Relaxed surfaces of Th35N36 (P4/mmm)

Miller indices refer to the conventional cell with roughly a = 11.0 Å, c = 10.3 Å. A slab's termination, or an adsorbate's site, needn't be the most stable one. Unless it was free, the lattice is the bulk crystal's, which may come from another functional.

A (110) slab with N24Th24 beyond the crystal's formula (60 N and 59 Th atoms), relaxed in r2SCAN:
119
Lattice="10.3414 0 0 0 15.4941 0 0 0 26.0498" pbc="T T F"
Th 0 0 7.796
N 5.171 2.602 7.837
N 0 7.747 7.81
N 5.171 12.893 7.837
N 2.581 5.141 7.915
N 7.76 5.141 7.915
N 2.581 10.353 7.915
N 7.76 10.353 7.915
N 2.529 0 7.974
Th 5.171 0 7.999
N 7.813 0 7.974
N 0 2.547 8.047
Th 2.643 2.601 7.964
Th 7.698 2.601 7.964
Th 0 5.193 7.974
Th 5.171 5.168 7.963
Th 2.553 7.747 7.973
N 5.171 7.747 7.954
Th 7.788 7.747 7.973
Th 0 10.301 7.974
Th 5.171 10.326 7.963
N 0 12.947 8.047
Th 2.643 12.893 7.964
Th 7.698 12.893 7.964
N 0 0 10.044
N 5.171 0 10.45
N 2.526 2.547 10.408
N 7.815 2.547 10.408
N 0 5.084 10.397
N 5.171 5.187 10.388
N 2.61 7.747 10.403
N 7.731 7.747 10.403
N 5.171 10.307 10.388
N 0 10.41 10.397
N 2.526 12.947 10.408
N 7.815 12.947 10.408
Th 2.601 0 10.5
Th 7.741 0 10.5
Th 0 2.537 10.522
Th 5.171 2.584 10.477
Th 2.588 5.173 10.488
Th 7.753 5.173 10.488
Th 0 7.747 10.46
Th 5.171 7.747 10.497
Th 2.588 10.321 10.488
Th 7.753 10.321 10.488
Th 5.171 12.91 10.477
Th 0 12.957 10.522
N 2.688 0 13.025
Th 5.171 0 13.025
N 7.654 0 13.025
Th 2.591 2.567 13.025
N 5.171 2.557 13.025
Th 7.75 2.567 13.025
N 0 2.793 13.025
N 2.571 5.146 13.025
N 7.77 5.146 13.025
Th 0 5.219 13.025
Th 5.171 5.161 13.025
N 0 7.747 13.025
Th 2.581 7.747 13.025
N 5.171 7.747 13.025
Th 7.761 7.747 13.025
Th 0 10.275 13.025
N 2.571 10.348 13.025
Th 5.171 10.333 13.025
N 7.77 10.348 13.025
N 0 12.701 13.025
Th 2.591 12.927 13.025
N 5.171 12.937 13.025
Th 7.75 12.927 13.025
Th 2.601 0 15.55
Th 7.741 0 15.55
Th 0 2.537 15.528
Th 0 12.957 15.528
N 5.171 0 15.6
N 2.526 2.547 15.641
N 7.815 2.547 15.641
Th 5.171 2.584 15.573
Th 2.588 5.173 15.561
Th 7.753 5.173 15.561
Th 0 7.747 15.59
N 2.61 7.747 15.647
Th 5.171 7.747 15.553
N 7.731 7.747 15.647
Th 2.588 10.321 15.561
Th 7.753 10.321 15.561
N 2.526 12.947 15.641
Th 5.171 12.91 15.573
N 7.815 12.947 15.641
N 0 5.084 15.653
N 5.171 5.187 15.662
N 5.171 10.307 15.662
N 0 10.41 15.653
N 0 0 16.006
N 0 2.547 18.003
N 0 12.947 18.003
N 2.529 0 18.076
Th 5.171 0 18.05
N 7.813 0 18.076
Th 2.643 2.601 18.085
Th 7.698 2.601 18.085
N 2.581 5.141 18.135
N 7.76 5.141 18.135
Th 0 5.193 18.076
Th 5.171 5.168 18.087
Th 2.553 7.747 18.076
N 5.171 7.747 18.096
Th 7.788 7.747 18.076
Th 0 10.301 18.076
Th 5.171 10.326 18.087
N 2.581 10.353 18.135
N 7.76 10.353 18.135
Th 2.643 12.893 18.085
Th 7.698 12.893 18.085
N 5.171 2.602 18.213
N 0 7.747 18.24
N 5.171 12.893 18.213
Th 0 0 18.253

A (110) slab with N12Th11 beyond the crystal's formula (48 N and 46 Th atoms), relaxed in r2SCAN:
94
Lattice="10.3414 0 0 0 15.4941 0 0 0 23.3671" pbc="T T F"
N 0 7.747 7.744
Th 5.171 0 7.819
Th 2.431 2.484 7.841
Th 7.91 2.484 7.841
Th 2.431 13.01 7.841
Th 7.91 13.01 7.841
N 2.6 5.022 7.935
N 7.742 5.022 7.935
Th 5.171 5.101 7.851
Th 0 5.241 7.853
Th 2.619 7.747 7.906
N 5.171 7.747 7.9
Th 7.722 7.747 7.906
Th 0 10.253 7.853
Th 5.171 10.393 7.851
N 2.6 10.472 7.935
N 7.742 10.472 7.935
N 5.171 2.57 8.008
N 0 2.859 8.031
N 0 12.635 8.031
N 5.171 12.924 8.008
N 2.834 0 8.061
N 7.507 0 8.061
N 2.553 2.549 10.133
N 7.788 2.549 10.133
N 2.553 12.945 10.133
N 7.788 12.945 10.133
N 5.171 0 10.182
N 0 5.145 10.222
N 5.171 5.132 10.177
N 0 10.349 10.222
N 5.171 10.362 10.177
Th 0 7.747 10.34
N 2.595 7.747 10.254
N 7.747 7.747 10.254
Th 5.171 2.566 10.448
Th 2.584 5.153 10.409
Th 7.758 5.153 10.409
Th 5.171 7.747 10.41
Th 2.584 10.341 10.409
Th 7.758 10.341 10.409
Th 5.171 12.928 10.448
Th 2.537 0 10.479
Th 7.804 0 10.479
Th 0 2.538 10.484
Th 0 12.956 10.484
N 0 0 10.567
N 0 7.747 12.8
Th 0 5.209 12.884
Th 5.171 5.181 12.92
Th 2.537 7.747 12.888
Th 7.804 7.747 12.888
Th 0 10.285 12.884
Th 5.171 10.313 12.92
Th 0 0 13.027
Th 5.171 0 12.957
Th 2.584 2.594 12.958
Th 7.758 2.594 12.958
Th 2.584 12.9 12.958
Th 7.758 12.9 12.958
N 2.595 0 13.113
N 7.747 0 13.113
N 0 2.602 13.145
N 0 12.893 13.145
N 5.171 2.615 13.19
N 2.553 5.198 13.234
N 7.788 5.198 13.234
N 5.171 7.747 13.185
N 2.553 10.296 13.234
N 7.788 10.296 13.234
N 5.171 12.879 13.19
N 0 4.888 15.336
N 2.834 7.747 15.306
N 7.507 7.747 15.306
N 0 10.606 15.336
N 2.6 2.725 15.432
N 7.742 2.725 15.432
N 5.171 5.177 15.359
N 5.171 10.317 15.359
N 2.6 12.769 15.432
N 7.742 12.769 15.432
Th 2.619 0 15.461
N 5.171 0 15.467
Th 7.722 0 15.461
Th 0 2.506 15.514
Th 5.171 2.646 15.516
Th 2.431 5.263 15.526
Th 7.91 5.263 15.526
Th 5.171 7.747 15.548
Th 2.431 10.231 15.526
Th 7.91 10.231 15.526
Th 5.171 12.848 15.516
Th 0 12.988 15.514
N 0 0 15.623

A (110) slab with N12Th11 beyond the crystal's formula (120 N and 116 Th atoms), relaxed in r2SCAN:
236
Lattice="15.4941 0 0 0 20.6828 0 0 0 26.0498" pbc="T T F"
Th 0.06 0.043 7.786
N 10.352 7.81 7.843
N 7.762 10.346 7.809
Th 15.484 10.378 7.822
N 5.175 12.906 7.844
Th 5.073 0.077 7.873
Th 7.829 2.581 7.93
N 10.331 2.55 7.881
Th 12.818 2.605 7.946
Th 0.064 5.092 7.888
Th 5.126 5.102 7.878
N 13.109 5.22 7.944
Th 12.874 7.713 7.94
Th 2.618 7.814 7.896
Th 12.893 12.932 7.926
N 2.558 15.397 7.856
Th 10.303 15.52 7.888
N 10.341 18.004 7.935
Th 7.72 18.132 7.918
Th 12.915 18.113 7.901
N 7.582 5.158 7.97
Th 10.321 5.213 8.044
N 5.131 7.582 7.995
Th 7.758 7.756 7.977
Th 10.279 10.319 7.955
Th 5.252 10.393 8.011
Th 2.632 12.931 7.976
Th 7.72 12.901 7.999
N 10.411 12.949 7.999
N 15.485 12.883 8.045
Th 5.166 15.432 8.008
Th 0.04 15.452 7.992
N 12.869 15.488 8.009
N 7.789 15.565 7.956
Th 2.604 17.992 7.955
N 15.472 18.248 7.99
N 5.186 18.298 7.983
N 7.553 20.68 7.99
Th 10.355 20.681 8.033
N 13.074 20.659 7.96
N 5.483 2.594 8.105
N 15.161 2.657 8.102
N 2.563 5.515 8.113
N 0.005 7.7 8.079
N 2.503 10.355 8.085
N 12.96 10.367 8.053
N 2.596 20.325 8.1
N 0.034 0.034 10.01
N 15.488 10.322 10.054
N 5.09 0.041 10.218
N 0.033 5.137 10.236
N 5.14 5.136 10.219
N 12.964 18.116 10.243
N 7.7 2.582 10.345
N 2.559 7.783 10.295
N 12.979 7.795 10.349
N 12.934 12.886 10.299
N 10.333 15.517 10.26
N 7.717 18.1 10.294
N 12.99 2.563 10.408
N 7.726 7.721 10.399
N 5.115 10.323 10.441
N 10.38 10.357 10.364
N 2.529 12.858 10.423
N 7.769 12.951 10.431
N 5.186 15.521 10.442
N 15.466 15.477 10.372
N 2.565 18.174 10.401
Th 2.534 0.034 10.504
Th 7.771 0.009 10.478
N 10.33 -0.001 10.452
Th 12.896 0.012 10.464
Th 0.034 2.557 10.502
Th 5.127 2.597 10.499
Th 10.332 2.588 10.499
Th 2.589 5.142 10.507
Th 7.767 5.162 10.495
N 10.315 5.162 10.48
Th 12.878 5.17 10.477
Th 10.325 7.744 10.473
Th 0.016 7.784 10.532
Th 5.172 7.764 10.497
Th 7.746 10.334 10.468
Th 12.926 10.336 10.532
Th 5.174 12.928 10.499
Th 10.314 12.925 10.51
Th 2.59 15.503 10.497
Th 7.741 15.514 10.493
Th 12.912 15.509 10.505
Th 0.017 18.078 10.468
Th 5.154 18.065 10.473
Th 10.324 18.116 10.473
Th 2.57 10.339 10.553
Th 15.491 12.9 10.559
N 2.54 2.528 10.751
Th 12.934 18.121 12.917
N 7.747 0 13.025
Th 10.287 0.007 12.969
N 5.135 2.554 13.001
Th 7.747 2.596 13.038
Th 12.937 2.569 13.021
N 15.472 2.7 12.977
N 2.556 5.132 13
N 7.758 5.182 13.02
Th 10.338 5.166 13.024
N 12.948 5.152 12.998
N 15.485 7.652 12.981
Th 2.59 7.766 13.04
N 5.179 7.773 13.02
Th 7.747 7.752 13.019
N 10.33 7.762 13.021
Th 12.907 7.758 13.022
Th 5.211 10.348 13.041
N 7.747 10.341 13.025
Th 10.283 10.335 13.008
N 12.747 10.332 13.013
N 2.747 10.351 13.036
Th 2.587 12.925 13.027
N 5.164 12.921 13.028
Th 7.747 12.931 13.031
N 10.315 12.91 13.03
Th 12.904 12.917 13.01
Th 0 15.513 12.97
Th 5.156 15.517 13.025
N 7.736 15.5 13.03
Th 10.328 15.524 12.99
N 12.938 15.551 13.05
Th 2.557 18.114 13.029
N 5.135 18.119 12.989
Th 7.747 18.087 13.012
N 10.359 18.129 13.049
N 2.773 20.658 12.962
N 12.721 0.025 13.088
Th 2.56 2.561 13.132
N 10.36 2.563 13.06
Th 0 5.17 13.079
Th 5.166 5.159 13.06
N 0.009 13.031 13.069
N 2.546 15.531 13.052
N 0.022 17.983 13.073
Th 5.207 20.676 13.081
N 12.954 18.155 15.299
Th 2.582 5.174 15.545
Th 0.003 7.782 15.49
Th 5.18 7.757 15.54
Th 2.568 10.347 15.518
Th 12.924 10.344 15.497
Th 15.478 12.899 15.518
Th 12.906 15.541 15.542
Th 15.46 18.125 15.547
Th 12.96 20.649 15.546
N 5.164 0.001 15.598
N 12.929 2.508 15.648
Th 5.17 2.567 15.576
Th 10.34 2.618 15.577
Th 15.477 2.604 15.581
Th 7.753 5.168 15.557
N 10.309 5.162 15.607
Th 12.904 5.18 15.552
N 7.725 7.732 15.619
Th 10.32 7.755 15.55
N 12.965 7.824 15.627
Th 7.748 10.348 15.581
N 10.379 10.36 15.609
Th 5.169 12.939 15.576
Th 10.322 12.919 15.553
Th 2.616 15.513 15.573
N 5.179 15.521 15.57
Th 7.727 15.521 15.555
N 2.505 18.119 15.642
Th 5.162 18.095 15.551
Th 10.367 18.086 15.55
Th 2.598 20.671 15.585
Th 7.723 20.674 15.572
N 0.028 5.205 15.678
N 5.115 10.325 15.686
N 2.515 12.888 15.7
N 7.768 12.961 15.65
N 7.794 18.101 15.704
N 2.53 2.567 15.807
N 7.777 2.583 15.756
N 5.161 5.166 15.79
N 2.56 7.797 15.751
N 12.935 12.899 15.755
N 10.354 15.547 15.831
N 15.461 15.546 15.814
N 10.404 20.642 15.832
N 0.007 10.361 15.996
N 15.46 20.648 16.039
N 12.898 0.358 17.95
N 12.931 15.168 17.936
N 0.333 18.026 17.947
N 10.011 18.089 17.945
Th 5.139 0.002 18.016
N 2.625 5.195 18.04
Th 10.328 5.251 18.042
N 0.009 7.8 18.005
N 2.534 10.316 17.996
Th 10.242 10.289 18.039
N 12.991 10.327 17.964
N 15.489 12.983 17.97
Th 5.173 15.47 18.006
N 2.42 0.024 18.089
N 7.941 0.003 18.06
N 0.022 2.434 18.06
N 10.308 2.385 18.067
Th 2.579 2.57 18.149
Th 7.774 2.551 18.131
N 5.153 2.678 18.115
Th 12.89 2.691 18.095
N 7.706 5.118 18.093
Th 15.454 5.231 18.057
N 5.083 7.734 18.051
Th 2.601 7.751 18.124
Th 7.775 7.781 18.051
Th 12.862 7.752 18.074
Th 5.215 10.364 18.095
Th 7.736 12.927 18.073
Th 2.62 12.97 18.109
N 10.363 13.101 18.055
N 2.385 15.462 18.106
N 7.912 15.525 18.08
Th 2.676 18.078 18.104
Th 7.666 18.102 18.12
Th 5.191 5.163 18.162
N 12.936 5.285 18.194
N 10.319 7.776 18.206
Th 0.01 10.305 18.228
N 7.732 10.336 18.241
N 5.142 12.873 18.206
Th 12.876 12.869 18.154
Th 10.368 15.58 18.172
Th 15.43 15.591 18.162
N 5.163 18.133 18.169
Th 10.421 20.605 18.177
Th 15.434 20.64 18.264

A (110) slab with N10Th13 beyond the crystal's formula (118 N and 118 Th atoms), relaxed in r2SCAN:
236
Lattice="15.4941 0 0 0 20.6828 0 0 0 26.0498" pbc="T T F"
N 7.747 0.004 7.809
N 2.609 5.171 7.818
N 12.885 5.171 7.818
N 7.747 10.338 7.809
Th 0 10.364 7.802
Th 0 20.661 7.802
N 5.089 2.519 7.898
N 10.405 2.519 7.898
N 5.089 7.823 7.898
N 10.405 7.823 7.898
N 5.144 12.937 7.927
N 10.35 12.937 7.927
N 2.597 15.512 7.851
N 12.897 15.512 7.851
N 5.144 18.087 7.927
N 10.35 18.087 7.927
N 2.546 0.002 8.049
N 12.948 0.002 8.049
Th 7.747 2.442 7.965
N 0 2.512 7.971
Th 2.594 2.613 7.961
Th 12.9 2.613 7.961
Th 0 5.171 7.994
Th 5.048 5.171 7.962
Th 10.446 5.171 7.962
Th 2.594 7.729 7.961
Th 12.9 7.729 7.961
N 0 7.829 7.971
Th 7.747 7.9 7.965
N 2.546 10.339 8.049
N 12.948 10.339 8.049
Th 5.173 10.357 7.98
Th 10.322 10.357 7.98
N 0 12.888 7.989
Th 7.747 12.916 7.991
Th 2.6 13.001 7.979
Th 12.894 13.001 7.979
Th 0 15.512 8.007
Th 5.169 15.512 7.986
N 7.747 15.512 7.969
Th 10.325 15.512 7.986
Th 2.6 18.023 7.979
Th 12.894 18.023 7.979
N 0 18.136 7.989
Th 7.747 18.109 7.991
Th 5.173 20.667 7.98
Th 10.322 20.667 7.98
N 0 10.345 10.05
N 0 20.679 10.05
N 2.544 2.519 10.403
N 12.951 2.519 10.403
N 7.747 2.598 10.406
N 0 5.171 10.433
N 5.171 5.171 10.389
Th 7.747 5.171 10.439
N 10.323 5.171 10.389
N 7.747 7.744 10.406
N 2.544 7.823 10.403
N 12.951 7.823 10.403
N 5.079 10.349 10.404
N 10.415 10.349 10.404
N 2.547 12.873 10.426
N 12.947 12.873 10.426
N 7.747 12.954 10.419
N 5.188 15.512 10.419
N 10.306 15.512 10.419
N 7.747 18.07 10.419
N 2.547 18.151 10.426
N 12.947 18.151 10.426
N 5.079 20.675 10.404
N 10.415 20.675 10.404
Th 0 2.597 10.496
Th 5.182 2.593 10.461
Th 10.312 2.593 10.461
Th 2.579 5.171 10.465
Th 12.915 5.171 10.465
Th 0 7.745 10.496
Th 5.182 7.748 10.461
Th 10.312 7.748 10.461
Th 7.747 10.35 10.462
Th 2.534 10.352 10.531
Th 12.96 10.352 10.531
Th 0 12.944 10.516
Th 5.172 12.937 10.504
Th 10.322 12.937 10.504
N 0 15.512 10.458
Th 2.585 15.512 10.494
Th 7.747 15.512 10.52
Th 12.909 15.512 10.494
Th 0 18.08 10.516
Th 5.172 18.087 10.504
Th 10.322 18.087 10.504
Th 2.534 20.672 10.531
Th 7.747 20.674 10.462
Th 12.96 20.672 10.531
N 7.747 5.171 12.945
N 2.797 0 13.025
Th 5.22 0 13.025
N 7.747 0 13.025
Th 10.274 0 13.025
N 12.697 0 13.025
Th 2.57 2.594 13.016
N 5.148 2.572 13.003
Th 7.747 2.586 13.002
N 10.347 2.572 13.003
Th 12.924 2.594 13.016
N 0 2.686 13.011
Th 0 5.171 13.012
N 2.559 5.171 13.008
Th 5.165 5.171 12.996
Th 10.329 5.171 12.996
N 12.935 5.171 13.008
N 0 7.655 13.011
Th 2.57 7.747 13.016
Th 12.924 7.747 13.016
N 5.148 7.77 13.003
Th 7.747 7.756 13.002
N 10.347 7.77 13.003
N 2.797 10.341 13.025
Th 5.22 10.341 13.025
N 7.747 10.341 13.025
Th 10.274 10.341 13.025
N 12.697 10.341 13.025
Th 2.57 12.936 13.034
N 5.148 12.913 13.047
Th 7.747 12.927 13.048
N 10.347 12.913 13.047
Th 12.924 12.936 13.034
N 0 13.028 13.038
Th 0 15.512 13.038
N 2.559 15.512 13.041
N 12.935 15.512 13.041
N 0 17.997 13.038
Th 2.57 18.089 13.034
N 5.148 18.111 13.047
Th 7.747 18.097 13.048
N 10.347 18.111 13.047
Th 12.924 18.089 13.034
Th 5.165 15.512 13.054
N 7.747 15.512 13.105
Th 10.329 15.512 13.054
Th 2.534 0.011 15.519
Th 12.96 0.011 15.519
Th 0 2.603 15.534
Th 5.172 2.596 15.546
Th 10.322 2.596 15.546
Th 7.747 5.171 15.53
Th 0 7.739 15.534
Th 5.172 7.746 15.546
Th 10.322 7.746 15.546
Th 2.534 10.331 15.519
Th 12.96 10.331 15.519
N 5.079 0.007 15.646
Th 7.747 0.008 15.587
N 10.415 0.007 15.646
N 2.547 2.531 15.624
N 12.947 2.531 15.624
N 7.747 2.613 15.63
N 0 5.171 15.591
Th 2.585 5.171 15.556
N 5.188 5.171 15.631
N 10.306 5.171 15.631
Th 12.909 5.171 15.556
N 7.747 7.729 15.63
N 2.547 7.81 15.624
N 12.947 7.81 15.624
N 5.079 10.334 15.646
Th 7.747 10.333 15.587
N 10.415 10.334 15.646
Th 0 12.938 15.554
N 2.544 12.86 15.646
Th 5.182 12.934 15.589
N 7.747 12.939 15.643
Th 10.312 12.934 15.589
N 12.951 12.86 15.646
N 0 15.512 15.617
Th 2.579 15.512 15.585
Th 7.747 15.512 15.611
Th 12.915 15.512 15.585
Th 0 18.086 15.554
Th 5.182 18.09 15.589
N 7.747 18.085 15.643
Th 10.312 18.09 15.589
N 2.544 18.164 15.646
N 12.951 18.164 15.646
N 5.171 15.512 15.66
N 10.323 15.512 15.66
N 0 0.003 16
N 0 10.338 16
Th 0 5.171 18.043
N 2.546 10.344 18.001
N 12.948 10.344 18.001
N 2.546 20.68 18.001
N 12.948 20.68 18.001
Th 5.173 0.015 18.07
Th 10.322 0.015 18.07
N 0 2.547 18.061
N 5.144 2.596 18.123
Th 7.747 2.574 18.059
N 10.35 2.596 18.123
Th 2.6 2.66 18.07
Th 12.894 2.66 18.07
Th 5.169 5.171 18.064
N 7.747 5.171 18.081
Th 10.325 5.171 18.064
Th 2.6 7.682 18.07
N 5.144 7.745 18.123
N 10.35 7.745 18.123
Th 12.894 7.682 18.07
N 0 7.795 18.061
Th 7.747 7.767 18.059
Th 5.173 10.326 18.07
Th 10.322 10.326 18.07
Th 7.747 12.783 18.085
N 0 12.854 18.079
Th 2.594 12.954 18.089
Th 12.9 12.954 18.089
Th 0 15.512 18.055
Th 5.048 15.512 18.088
Th 10.446 15.512 18.088
Th 2.594 18.07 18.089
Th 12.9 18.07 18.089
N 0 18.171 18.079
Th 7.747 18.241 18.085
Th 0 0.022 18.247
N 2.597 5.171 18.198
N 12.897 5.171 18.198
Th 0 10.319 18.247
N 7.747 10.345 18.24
N 5.089 12.86 18.151
N 10.405 12.86 18.151
N 2.609 15.512 18.232
N 12.885 15.512 18.232
N 5.089 18.164 18.151
N 10.405 18.164 18.151
N 7.747 20.679 18.24
